Relaxed structures: P42/nmc Zn3P2(100) on F-43m BP(110)

1 cell of Zn3P2(100) on 6 of BP(110), with [010] along [1-1-1]; the film is strained by −1.9% and −1.9% in the plane and +1.3% along its normal. The learned potential PET-MAD placed the film on the substrate, for up to three pairs of terminations. DFT then relaxed up to 6 Å on each side of the interface, with the rest of the substrate held and the rest of the film rigid, and the same atoms of each slab alone.

The interface (84 B, 132 P and 72 Zn atoms), relaxed in r2SCAN+rVV10:
288
Lattice="6.4021 4.527 0 -6.4021 9.0539 0 0 0 60.48" pbc="T T F"
P 0.001 1.087 7.679
P -3.201 5.614 7.679
P 0.001 5.614 7.679
P 3.201 5.614 7.679
P -3.201 10.141 7.679
P 0.001 10.141 7.679
B 1.602 2.029 8.15
B -1.599 6.556 8.15
B 1.602 6.556 8.15
B 4.803 6.556 8.15
B -1.6 11.083 8.15
B 1.602 11.083 8.15
B 0 0.004 9.397
P -1.6 3.427 9.42
P 1.601 3.427 9.42
P 4.802 3.427 9.42
B -3.201 4.531 9.397
B 0 4.531 9.397
B 3.201 4.531 9.397
P -4.801 7.954 9.42
P -1.6 7.954 9.42
P 1.601 7.954 9.42
B -3.201 9.058 9.397
B 0 9.058 9.397
P 0.001 1.128 11.018
B -1.6 2.262 11.03
B 1.602 2.262 11.03
P -3.2 5.655 11.018
P 0.001 5.655 11.018
P 3.202 5.655 11.018
B -4.801 6.789 11.03
B -1.599 6.789 11.03
B 1.601 6.789 11.03
P -3.2 10.182 11.018
P 0.001 10.182 11.018
B -1.599 11.316 11.03
B 0 0 12.624
P -1.601 3.395 12.624
P 1.6 3.395 12.624
P 4.802 3.395 12.624
B -3.201 4.527 12.624
B 0 4.527 12.624
B 3.201 4.527 12.624
P -4.802 7.922 12.624
P -1.601 7.922 12.624
P 1.6 7.922 12.624
B -3.201 9.054 12.624
B 0 9.054 12.624
P 0 1.132 14.224
B -1.6 2.264 14.224
B 1.6 2.264 14.224
P -3.201 5.659 14.224
P 0 5.659 14.224
P 3.201 5.659 14.224
B -4.802 6.79 14.224
B -1.6 6.79 14.224
B 1.601 6.79 14.224
P -3.201 10.186 14.224
P 0 10.186 14.224
B -1.6 11.317 14.224
B 0 0 15.825
P -1.601 3.395 15.825
P 1.6 3.395 15.825
P 4.802 3.395 15.825
B -3.201 4.527 15.825
B 0 4.527 15.825
B 3.201 4.527 15.825
P -4.802 7.922 15.825
P -1.601 7.922 15.825
P 1.6 7.922 15.825
B -3.201 9.054 15.825
B 0 9.054 15.825
P 0 1.132 17.425
B -1.6 2.264 17.425
B 1.6 2.264 17.425
P -3.201 5.659 17.425
P 0 5.659 17.425
P 3.201 5.659 17.425
B -4.802 6.79 17.425
B -1.6 6.79 17.425
B 1.601 6.79 17.425
P -3.201 10.186 17.425
P 0 10.186 17.425
B -1.6 11.317 17.425
B 0 0 19.026
P -1.601 3.395 19.026
P 1.6 3.395 19.026
P 4.802 3.395 19.026
B -3.201 4.527 19.026
B 0 4.527 19.026
B 3.201 4.527 19.026
P -4.802 7.922 19.026
P -1.601 7.922 19.026
P 1.6 7.922 19.026
B -3.201 9.054 19.026
B 0 9.054 19.026
P 0 1.132 20.626
B -1.6 2.264 20.626
B 1.6 2.264 20.626
P -3.201 5.659 20.626
P 0 5.659 20.626
P 3.201 5.659 20.626
B -4.802 6.79 20.626
B -1.6 6.79 20.626
B 1.601 6.79 20.626
P -3.201 10.186 20.626
P 0 10.186 20.626
B -1.6 11.317 20.626
B 0 0 22.227
P -1.601 3.395 22.227
P 1.6 3.395 22.227
P 4.802 3.395 22.227
B -3.201 4.527 22.227
B 0 4.527 22.227
B 3.201 4.527 22.227
P -4.802 7.922 22.227
P -1.601 7.922 22.227
P 1.6 7.922 22.227
B -3.201 9.054 22.227
B 0 9.054 22.227
P 0.002 1.128 23.829
B -1.596 2.264 23.831
B 1.605 2.258 23.82
P 0.001 5.65 23.844
P -3.202 5.659 23.82
P 3.203 5.667 23.826
B -4.799 6.796 23.837
B -1.598 6.786 23.821
B 1.594 6.789 23.826
P -3.197 10.178 23.842
P 0.001 10.195 23.826
B -1.602 11.32 23.831
B -0.003 0.004 25.434
P -1.606 3.394 25.44
P 1.615 3.386 25.417
P 4.797 3.398 25.441
B 3.199 4.523 25.411
P -1.586 7.913 25.422
P 1.587 7.93 25.428
B -0.01 9.063 25.42
B 3.193 9.052 25.41
B 0.011 4.507 25.454
P -4.805 7.926 25.454
B -3.187 9.043 25.458
P 0.016 1.158 27.022
B 1.627 2.247 26.986
P -3.196 5.667 26.991
P 3.181 5.691 27.026
B -1.583 6.737 26.97
B 1.583 6.784 27.02
B 4.799 6.779 27.043
P 0.004 5.617 27.085
P -3.191 10.164 27.086
P -0.027 10.199 27.05
B -1.61 11.338 27.06
B 1.588 11.293 27.053
B 3.167 4.367 28.386
B -0.04 8.882 28.429
B 0.051 0.116 28.631
P -1.668 3.406 28.636
P 4.837 3.544 28.631
B -3.177 4.604 28.566
P -1.605 7.765 28.621
P -4.859 7.935 28.638
P 1.644 8.04 28.582
P 1.595 3.291 28.651
B 0.011 4.423 28.711
B -3.155 8.942 28.675
Zn 1.172 1.427 30.111
Zn -2.549 5.88 30.132
Zn 2.051 6.452 30.225
P 0.234 5.191 30.532
P 4.257 6.845 30.494
Zn 0.292 9.322 30.496
P -2.866 9.686 30.481
Zn -1.466 11.512 30.633
P 0.941 11.546 30.563
Zn 5.53 5.033 31.228
Zn -1.742 8.005 31.624
Zn 1.552 3.757 31.828
P 3.873 3.818 32.445
Zn 3.329 8.118 32.383
P 0.75 8.287 32.492
P 0.651 1.657 32.597
P -2.482 5.959 32.563
Zn -3.401 10.556 32.673
Zn 1.591 10.784 32.664
Zn -0.139 6.062 32.81
Zn -0.301 2.966 34.311
Zn 3.058 5.161 34.336
P 3.866 7.266 34.497
Zn -0.117 9.248 34.5
P -2.454 9.477 34.5
P 0.669 11.759 34.532
Zn -1.642 12.029 34.515
P 0.783 4.959 34.59
Zn -3.048 7.223 34.559
Zn -5.151 9.487 34.578
Zn -0.2 6.248 36.258
Zn 3.037 8.452 36.261
P 0.701 1.614 36.525
P 3.889 3.853 36.52
Zn -3.185 10.487 36.516
P -2.523 6.117 36.556
P 0.688 8.4 36.556
Zn 1.361 10.82 36.56
Zn 1.54 3.807 36.816
Zn 4.781 6.003 36.826
Zn -1.62 4.865 38.571
P 0.662 5.075 38.568
Zn 1.609 7.163 38.571
Zn -3.065 7.313 38.561
P 3.897 7.279 38.564
Zn -0.247 9.308 38.563
Zn -5.233 9.539 38.566
P -2.559 9.586 38.561
P 0.695 11.776 38.567
Zn -1.625 12.059 38.562
Zn 1.54 3.806 40.319
Zn 4.775 6.01 40.311
P 0.7 1.612 40.607
P 3.892 3.851 40.604
P -2.528 6.124 40.571
P 0.686 8.403 40.573
Zn -3.187 10.486 40.605
Zn 1.357 10.825 40.576
Zn -0.206 6.256 40.877
Zn 3.035 8.459 40.869
Zn -0.213 2.861 42.615
P 0.672 4.973 42.614
Zn 2.96 5.089 42.612
Zn -2.998 7.247 42.618
P 3.906 7.177 42.613
Zn -0.2 9.252 42.617
Zn -5.173 9.476 42.618
P -2.519 9.533 42.612
P 0.736 11.725 42.621
Zn -1.574 12.008 42.614
Zn -0.2 6.248 44.361
Zn 3.037 8.452 44.364
P 0.701 1.614 44.628
P 3.889 3.853 44.623
Zn -3.185 10.487 44.619
P -2.523 6.117 44.658
P 0.688 8.4 44.659
Zn 1.361 10.82 44.663
Zn 1.54 3.807 44.919
Zn 4.781 6.003 44.929
Zn -1.62 4.865 46.674
P 0.662 5.075 46.67
Zn 1.609 7.163 46.674
Zn -3.065 7.313 46.664
P 3.897 7.279 46.667
Zn -0.247 9.308 46.666
Zn -5.233 9.539 46.669
P -2.559 9.586 46.664
P 0.695 11.776 46.67
Zn -1.625 12.059 46.665
Zn 1.542 3.81 48.368
Zn 4.8 5.984 48.413
P -2.593 6.101 48.648
P 0.737 1.641 48.686
P 3.856 3.836 48.684
P 0.745 8.464 48.653
Zn -3.151 10.431 48.73
Zn 1.294 10.938 48.774
Zn -0.302 6.407 48.944
Zn 3.098 8.386 48.902
Zn -0.107 2.959 50.608
Zn 2.893 5.071 50.605
P 4.024 7.081 50.697
P -2.417 9.398 50.697
Zn -5.095 9.543 50.684
Zn -1.658 11.962 50.681
P 0.558 5.202 50.777
Zn -2.945 7.085 50.795
Zn -0.056 9.144 50.802
P 0.638 11.87 50.822
Zn 3.018 8.497 52.187
Zn 5.114 5.529 52.408
Zn -0.504 6.702 52.428
Zn 1.452 3.928 52.529
Zn -3.258 10.568 52.478
Zn 1.44 10.754 52.694
P 0.817 1.723 52.791
P 3.74 3.779 52.787
P -2.635 6.04 52.865
P 0.822 8.496 52.872

The strained slab of P42/nmc Zn3P2(100) alone (48 P and 72 Zn atoms), relaxed in r2SCAN+rVV10:
120
Lattice="6.4021 4.527 0 -6.4021 9.0539 0 0 0 35.84" pbc="T T F"
P 0.666 5.034 6.647
P 3.851 7.323 6.595
P -2.693 9.785 6.566
P 0.918 11.466 6.624
Zn -1.492 4.694 7.09
Zn 1.708 6.953 7.086
Zn -2.97 7.63 7.316
Zn -5.171 9.093 7.335
Zn -0.561 9.336 7.308
Zn -1.219 11.89 7.331
Zn 1.622 3.68 8.206
Zn 4.794 5.989 8.182
Zn -3.187 10.485 8.818
P 0.648 1.629 8.874
P 3.882 3.918 8.871
P -2.435 6.118 8.923
P 0.677 8.321 8.92
Zn 3.125 8.345 8.888
Zn 1.449 10.723 8.875
Zn -0.01 5.995 8.953
Zn -0.264 2.907 10.935
P 0.705 4.972 10.924
Zn 2.976 5.192 10.934
Zn -2.973 7.274 10.93
P 3.868 7.284 10.86
Zn -0.23 9.225 10.923
Zn -5.195 9.499 10.916
P -2.549 9.581 10.86
P 0.736 11.733 10.872
Zn -1.582 12.05 10.907
Zn -0.209 6.265 12.642
Zn 3.028 8.469 12.645
P 0.692 1.631 12.909
P 3.88 3.87 12.904
P -2.533 6.135 12.94
P 0.679 8.418 12.94
Zn -3.194 10.504 12.9
Zn 1.352 10.837 12.944
Zn 1.531 3.825 13.2
Zn 4.771 6.02 13.21
Zn -3.074 7.33 14.945
P 3.887 7.296 14.948
Zn -0.256 9.325 14.947
P -2.568 9.603 14.945
Zn -1.634 12.076 14.946
Zn -1.63 4.883 14.955
P 0.653 5.092 14.952
Zn 1.6 7.18 14.955
Zn -5.242 9.556 14.95
P 0.685 11.793 14.951
Zn 1.531 3.824 16.703
Zn 4.766 6.027 16.695
P 0.69 1.63 16.991
P 3.883 3.868 16.988
P -2.537 6.141 16.955
P 0.676 8.421 16.957
Zn -3.196 10.504 16.989
Zn 1.348 10.842 16.96
Zn -0.215 6.273 17.261
Zn 3.026 8.476 17.253
Zn -0.223 2.878 18.999
P 0.662 4.99 18.998
Zn 2.951 5.106 18.996
P 3.897 7.194 18.997
Zn -3.007 7.265 19.002
Zn -0.209 9.269 19.001
Zn -5.182 9.493 19.002
P -2.528 9.55 18.996
P 0.727 11.742 19.005
Zn -1.583 12.025 18.998
Zn -0.209 6.265 20.744
Zn 3.028 8.469 20.747
P 0.692 1.631 21.012
P 3.88 3.87 21.007
P -2.533 6.135 21.042
P 0.679 8.418 21.043
Zn -3.194 10.504 21.003
Zn 1.352 10.837 21.047
Zn 1.531 3.825 21.303
Zn 4.771 6.02 21.313
Zn -3.074 7.33 23.048
Zn -0.256 9.325 23.05
P -2.568 9.603 23.047
Zn -1.634 12.076 23.049
Zn -1.63 4.883 23.058
P 0.653 5.092 23.054
Zn 1.6 7.18 23.058
P 3.887 7.296 23.051
Zn -5.242 9.556 23.053
P 0.685 11.793 23.053
Zn 1.533 3.828 24.752
Zn 4.79 6.001 24.797
P -2.602 6.118 25.032
P 0.735 8.481 25.037
P 0.728 1.659 25.07
P 3.846 3.853 25.067
Zn -3.16 10.448 25.114
Zn 1.285 10.956 25.158
Zn -0.311 6.424 25.328
Zn 3.088 8.403 25.286
Zn -0.116 2.976 26.991
Zn 2.884 5.088 26.989
P 4.015 7.099 27.081
P -2.426 9.415 27.081
Zn -5.104 9.56 27.068
Zn -1.668 11.979 27.065
P 0.549 5.22 27.16
Zn -2.954 7.102 27.179
Zn -0.065 9.162 27.186
P 0.628 11.888 27.206
Zn 3.009 8.514 28.571
Zn 5.105 5.547 28.792
Zn -0.513 6.72 28.812
Zn 1.442 3.945 28.913
Zn -3.268 10.585 28.862
Zn 1.43 10.771 29.078
P 0.808 1.74 29.175
P 3.731 3.796 29.171
P -2.644 6.058 29.249
P 0.813 8.513 29.256

The interface (84 B, 132 P and 72 Zn atoms), relaxed in r2SCAN+rVV10:
288
Lattice="6.4021 4.527 0 -6.4021 9.0539 0 0 0 60.48" pbc="T T F"
P 0.001 1.087 7.605
P -3.201 5.614 7.605
P 0.001 5.614 7.605
P 3.201 5.614 7.605
P -3.201 10.141 7.605
P 0.001 10.141 7.605
B 1.602 2.029 8.076
B -1.599 6.556 8.076
B 1.602 6.556 8.076
B 4.803 6.556 8.076
B -1.6 11.083 8.076
B 1.602 11.083 8.076
B 0 0.004 9.323
P -1.6 3.427 9.346
P 1.601 3.427 9.346
P 4.802 3.427 9.346
B -3.201 4.531 9.323
B 0 4.531 9.323
B 3.201 4.531 9.323
P -4.801 7.954 9.346
P -1.6 7.954 9.346
P 1.601 7.954 9.346
B -3.201 9.058 9.323
B 0 9.058 9.323
P 0.001 1.128 10.944
P -3.2 5.655 10.944
P 0.001 5.655 10.944
P 3.202 5.655 10.944
P -3.2 10.182 10.944
P 0.001 10.182 10.944
B -1.6 2.262 10.957
B 1.602 2.262 10.957
B -4.801 6.789 10.957
B -1.599 6.789 10.957
B 1.601 6.789 10.957
B -1.599 11.316 10.957
B 0 0 12.55
P -1.601 3.395 12.55
P 1.6 3.395 12.55
P 4.802 3.395 12.55
B -3.201 4.527 12.55
B 0 4.527 12.55
B 3.201 4.527 12.55
P -4.802 7.922 12.55
P -1.601 7.922 12.55
P 1.6 7.922 12.55
B -3.201 9.054 12.55
B 0 9.054 12.55
P 0 1.132 14.15
B -1.6 2.264 14.15
B 1.6 2.264 14.15
P -3.201 5.659 14.15
P 0 5.659 14.15
P 3.201 5.659 14.15
B -4.802 6.79 14.15
B -1.6 6.79 14.15
B 1.601 6.79 14.15
P -3.201 10.186 14.15
P 0 10.186 14.15
B -1.6 11.317 14.15
B 0 0 15.751
P -1.601 3.395 15.751
P 1.6 3.395 15.751
P 4.802 3.395 15.751
B -3.201 4.527 15.751
B 0 4.527 15.751
B 3.201 4.527 15.751
P -4.802 7.922 15.751
P -1.601 7.922 15.751
P 1.6 7.922 15.751
B -3.201 9.054 15.751
B 0 9.054 15.751
P 0 1.132 17.352
B -1.6 2.264 17.352
B 1.6 2.264 17.352
P -3.201 5.659 17.352
P 0 5.659 17.352
P 3.201 5.659 17.352
B -4.802 6.79 17.352
B -1.6 6.79 17.352
B 1.601 6.79 17.352
P -3.201 10.186 17.352
P 0 10.186 17.352
B -1.6 11.317 17.352
B 0 0 18.952
P -1.601 3.395 18.952
P 1.6 3.395 18.952
P 4.802 3.395 18.952
B -3.201 4.527 18.952
B 0 4.527 18.952
B 3.201 4.527 18.952
P -4.802 7.922 18.952
P -1.601 7.922 18.952
P 1.6 7.922 18.952
B -3.201 9.054 18.952
B 0 9.054 18.952
P 0 1.132 20.553
B -1.6 2.264 20.553
B 1.6 2.264 20.553
P -3.201 5.659 20.553
P 0 5.659 20.553
P 3.201 5.659 20.553
B -4.802 6.79 20.553
B -1.6 6.79 20.553
B 1.601 6.79 20.553
P -3.201 10.186 20.553
P 0 10.186 20.553
B -1.6 11.317 20.553
B 0 0 22.153
P -1.601 3.395 22.153
P 1.6 3.395 22.153
P 4.802 3.395 22.153
B -3.201 4.527 22.153
B 0 4.527 22.153
B 3.201 4.527 22.153
P -4.802 7.922 22.153
P -1.601 7.922 22.153
P 1.6 7.922 22.153
B -3.201 9.054 22.153
B 0 9.054 22.153
B -1.597 2.258 23.748
P 3.2 5.657 23.744
P -0.002 10.186 23.749
P 0.003 1.123 23.772
B 1.595 2.265 23.757
P -3.198 5.65 23.771
P 0 5.666 23.752
B -4.798 6.786 23.751
B -1.607 6.79 23.753
B 1.601 6.793 23.753
P -3.203 10.195 23.755
B -1.598 11.321 23.761
B -0.005 4.522 25.336
B 3.198 4.532 25.334
B -3.209 9.055 25.346
B -0.011 9.055 25.341
P -1.585 3.38 25.352
P 1.596 3.397 25.366
P 4.8 3.402 25.372
P -4.79 7.907 25.361
P -1.614 7.925 25.362
P 1.592 7.926 25.358
B -6.387 9.042 25.393
B 3.213 9.031 25.379
B -1.569 2.24 26.927
P -0.023 5.695 26.95
P 3.212 5.687 26.904
P 0 10.193 26.933
B 1.624 11.248 26.915
P 0.017 1.105 27.028
B 1.592 2.273 26.985
P -3.194 5.606 27.013
B -1.629 6.777 26.955
B 1.596 6.79 26.952
P -3.212 10.216 26.973
B -1.601 11.315 26.981
B -0.036 4.331 28.265
B -3.226 8.868 28.308
P 1.65 3.53 28.545
P 4.736 3.475 28.543
B 3.222 4.637 28.477
P 1.543 7.944 28.541
P -1.578 7.991 28.538
B -0.001 9.096 28.493
P -1.603 3.261 28.618
P -4.795 7.772 28.555
B 3.247 8.962 28.636
B 0.052 13.489 28.647
Zn 3.597 5.962 30.041
P 1.058 6.691 30.322
Zn -0.139 10.219 30.252
P -2.096 11.476 30.433
P 0.52 0.551 30.456
P -2.941 5.189 30.455
Zn -3.534 9.661 30.49
Zn 1.067 2.752 30.58
Zn -1.298 6.91 30.593
Zn -4.34 7.168 30.952
Zn 1.574 8.656 31.505
Zn -1.665 3.978 32.109
Zn 3.374 3.707 32.321
P -2.539 8.201 32.279
P 4.021 6.058 32.353
P 0.682 3.83 32.513
Zn -0.297 0.601 32.586
Zn 1.609 5.919 32.63
P 0.752 10.584 32.566
Zn -1.505 10.21 32.747
Zn -1.467 6.888 33.903
Zn 1.692 9.345 34.333
Zn 1.258 2.65 34.416
P -2.379 4.82 34.422
Zn 3.401 6.982 34.435
P -2.572 11.615 34.379
P 0.776 7.161 34.472
P -5.604 9.3 34.528
Zn -3.297 9.259 34.583
Zn -0.2 11.735 34.702
Zn -0.145 1.159 36.465
P 0.79 3.665 36.46
Zn 3.434 3.721 36.462
Zn -1.521 3.946 36.46
Zn 1.299 5.937 36.462
P 3.94 6.003 36.466
Zn -3.347 6.123 36.47
P -2.389 8.205 36.467
Zn -0.105 8.402 36.47
P 0.767 10.521 36.463
Zn -3.292 9.456 38.219
Zn -0.136 11.772 38.21
Zn 1.43 2.773 38.504
P -2.463 4.848 38.47
Zn 3.264 6.944 38.475
P 0.757 7.118 38.472
P -5.641 9.395 38.506
P -2.466 11.659 38.503
Zn -1.565 6.993 38.776
Zn 1.593 9.315 38.768
Zn -0.185 1.237 40.517
P 0.754 3.72 40.511
Zn 3.402 3.786 40.514
Zn -1.56 4.031 40.517
Zn 1.262 6 40.516
P 3.905 6.059 40.52
Zn -4.768 8.118 40.514
P -2.482 8.248 40.513
Zn -1.609 10.367 40.511
P 0.674 10.563 40.512
Zn -1.57 7.002 42.26
Zn 1.587 9.319 42.263
Zn 1.431 2.774 42.518
P -5.638 9.396 42.527
P -2.465 11.655 42.522
P -2.468 4.854 42.558
Zn 3.261 6.95 42.562
P 0.755 7.121 42.558
Zn -3.291 9.456 42.818
Zn -0.141 11.779 42.828
Zn -0.145 1.159 44.568
P 0.79 3.665 44.563
Zn 3.434 3.721 44.564
Zn -1.521 3.946 44.563
Zn 1.299 5.937 44.565
P 3.94 6.003 44.569
Zn -3.347 6.123 44.573
P -2.389 8.205 44.57
Zn -0.105 8.402 44.573
P 0.767 10.521 44.566
Zn -3.292 9.456 46.321
Zn -0.136 11.772 46.313
Zn 1.43 2.773 46.607
P -2.463 4.848 46.573
Zn 3.264 6.944 46.578
P 0.757 7.118 46.575
P -5.641 9.395 46.609
P -2.466 11.659 46.606
Zn -1.565 6.993 46.878
Zn 1.593 9.315 46.871
Zn -0.195 1.238 48.586
P 0.766 3.7 48.637
Zn 3.415 3.795 48.588
Zn -1.547 4.053 48.587
Zn 1.221 6 48.596
P 3.892 6.078 48.646
Zn -4.75 8.085 48.564
P -2.481 8.292 48.58
Zn -1.535 10.366 48.556
P 0.734 10.528 48.628
Zn -1.752 7.274 50.54
P -2.481 4.962 50.576
Zn 3.186 7.08 50.642
P 0.668 7.184 50.584
P -5.635 9.351 50.6
Zn 1.484 9.479 50.593
P -2.418 11.621 50.595
Zn 1.416 2.796 50.675
Zn -3.385 9.578 51.266
Zn -0.162 11.816 51.292
Zn -0.561 1.365 52.114
Zn -1.193 3.943 52.142
Zn 3.423 4.177 52.104
Zn 1.207 5.634 52.154
Zn -3.483 6.322 52.393
Zn -0.287 8.585 52.4
P -2.449 8.248 52.842
P 0.919 3.483 52.928
P 3.725 6.308 52.88
P 0.774 10.486 52.886

The strained slab of P42/nmc Zn3P2(100) alone (48 P and 72 Zn atoms), relaxed in r2SCAN+rVV10:
120
Lattice="6.4021 4.527 0 -6.4021 9.0539 0 0 0 35.84" pbc="T T F"
P 0.94 7.206 6.531
P -5.64 9.54 6.518
P -2.571 4.845 6.61
Zn -0.472 5.521 6.658
P -2.596 11.546 6.791
Zn 1.446 2.651 7.037
Zn 3.153 7.24 7.054
Zn -3.493 9.35 7.208
Zn -0.427 12.253 7.183
Zn -3.617 6.398 7.922
Zn -0.129 8.539 8.038
Zn 1.356 6.12 8.723
Zn 0.003 1.004 8.775
P 0.681 3.865 8.819
Zn -1.669 4.099 8.762
P 4.082 5.997 8.757
P 0.635 10.66 8.763
Zn 3.279 3.81 8.891
P -2.338 8.14 8.855
Zn -1.825 10.517 8.871
Zn -1.487 6.943 10.729
Zn 1.546 9.436 10.669
Zn 1.363 2.74 10.799
P -2.499 4.847 10.85
Zn 3.382 6.904 10.788
P 0.839 7.173 10.818
P -5.596 9.4 10.859
P -2.483 11.644 10.872
Zn -0.078 11.77 10.946
Zn -3.276 9.347 10.963
P 0.803 3.703 12.846
Zn 3.447 3.759 12.848
Zn -1.508 3.984 12.847
Zn 1.312 5.975 12.848
P 0.78 10.559 12.85
Zn -0.132 1.197 12.852
P 3.953 6.041 12.852
Zn -3.334 6.161 12.857
P -2.376 8.243 12.853
Zn -0.092 8.44 12.857
Zn -3.279 9.494 14.605
Zn -0.123 11.81 14.597
Zn 1.443 2.811 14.891
P -2.45 4.886 14.857
Zn 3.277 6.982 14.861
P 0.77 7.156 14.858
P -5.628 9.433 14.893
P -2.453 11.697 14.89
Zn -1.552 7.032 15.162
Zn 1.606 9.353 15.154
Zn -0.172 1.275 16.903
P 0.767 3.758 16.898
Zn 3.415 3.824 16.9
Zn -1.548 4.069 16.904
Zn 1.275 6.038 16.902
P 3.918 6.097 16.906
Zn -4.755 8.156 16.901
P -2.469 8.287 16.9
Zn -1.596 10.405 16.898
P 0.687 10.601 16.899
Zn -1.557 7.04 18.646
Zn 1.6 9.357 18.649
Zn 1.444 2.812 18.904
P -2.455 4.893 18.944
Zn 3.274 6.988 18.949
P 0.768 7.159 18.944
P -5.625 9.434 18.913
P -2.452 11.693 18.909
Zn -3.278 9.494 19.205
Zn -0.128 11.817 19.215
P 0.803 3.703 20.949
Zn -1.508 3.984 20.949
Zn -0.132 1.197 20.955
Zn 3.447 3.759 20.951
Zn 1.312 5.975 20.951
P 3.953 6.041 20.955
Zn -3.334 6.161 20.959
P -2.376 8.243 20.956
Zn -0.092 8.44 20.96
P 0.78 10.559 20.953
Zn -3.279 9.494 22.708
Zn -0.123 11.81 22.699
Zn 1.443 2.811 22.994
P -2.45 4.886 22.96
Zn 3.277 6.982 22.964
P 0.77 7.156 22.961
P -5.628 9.433 22.995
P -2.453 11.697 22.992
Zn -1.552 7.032 23.265
Zn 1.606 9.353 23.257
Zn -1.522 10.404 24.943
Zn -0.182 1.276 24.972
P 0.779 3.738 25.024
Zn 3.428 3.833 24.974
Zn -1.534 4.091 24.974
Zn 1.234 6.038 24.982
P 3.905 6.116 25.032
Zn -4.737 8.123 24.951
P -2.468 8.33 24.967
P 0.747 10.566 25.014
Zn -1.739 7.313 26.926
P -2.468 5 26.962
Zn 3.199 7.118 27.028
P 0.681 7.222 26.971
P -5.622 9.389 26.986
Zn 1.497 9.517 26.98
P -2.406 11.659 26.981
Zn 1.429 2.834 27.061
Zn -3.372 9.616 27.653
Zn -0.149 11.854 27.679
Zn -0.548 1.403 28.501
Zn -1.18 3.981 28.529
Zn 3.436 4.215 28.491
Zn 1.22 5.672 28.541
Zn -3.471 6.36 28.78
Zn -0.274 8.624 28.786
P -2.436 8.286 29.229
P 0.932 3.521 29.314
P 3.738 6.346 29.267
P 0.787 10.524 29.272
